Relaxed structures: Fm-3m Ag(111) on Fm-3m Rb2S(111)

13 cells of Ag(111) on 4 of Rb2S(111), with [4-1-3] along [10-1]; the film is strained by +4.9% and +4.9% in the plane and −3.7% along its normal. The learned potential PET-MAD placed the film on the substrate, for up to three pairs of terminations. DFT then relaxed up to 6 Å on each side of the interface, with the rest of the substrate held and the rest of the film rigid, and the same atoms of each slab alone.

The slab of Fm-3m Rb2S(111) alone (40 Rb and 20 S atoms), relaxed in r2SCAN+rVV10:
60
Lattice="10.9133 0 0 -5.4566 9.4512 0 0 0 33.6" pbc="T T F"
Rb 2.728 1.582 6.685
Rb 8.185 1.582 6.685
Rb 0 6.307 6.685
Rb 5.457 6.307 6.685
S 0.002 3.163 7.85
S 5.458 3.163 7.85
S -2.727 7.889 7.85
S 2.73 7.889 7.85
Rb 0.002 0.004 9.008
Rb 5.458 0.004 9.008
Rb -2.727 4.73 9.008
Rb 2.73 4.73 9.008
Rb 0 3.15 11.231
Rb 5.457 3.15 11.231
Rb -2.728 7.876 11.231
Rb 2.728 7.876 11.231
S 0 0 12.345
S 5.457 0 12.345
S -2.728 4.726 12.345
S 2.728 4.726 12.345
Rb 2.728 1.575 13.459
Rb 8.185 1.575 13.459
Rb 0 6.301 13.459
Rb 5.457 6.301 13.459
Rb 0 0 15.686
Rb 5.457 0 15.686
Rb -2.728 4.726 15.686
Rb 2.728 4.726 15.686
S 2.728 1.575 16.8
S 8.185 1.575 16.8
S 0 6.301 16.8
S 5.457 6.301 16.8
Rb 0 3.15 17.914
Rb 5.457 3.15 17.914
Rb -2.728 7.876 17.914
Rb 2.728 7.876 17.914
Rb 2.728 1.575 20.142
Rb 8.185 1.575 20.142
Rb 0 6.301 20.142
Rb 5.457 6.301 20.142
S 0 3.15 21.256
S 5.457 3.15 21.256
S -2.728 7.876 21.256
S 2.728 7.876 21.256
Rb 0.006 -0.001 22.37
Rb 2.728 4.722 22.365
Rb 8.184 4.724 22.366
Rb 0.006 9.45 22.369
Rb 0.007 3.137 24.575
Rb 5.458 3.131 24.576
Rb -2.717 7.865 24.578
Rb 2.732 7.865 24.581
S 2.734 4.711 25.736
S 8.191 4.712 25.737
S 0.005 9.436 25.748
S 5.464 9.436 25.744
Rb 2.732 1.557 26.915
Rb 8.195 1.562 26.91
Rb 0.011 6.286 26.913
Rb 5.47 6.286 26.906
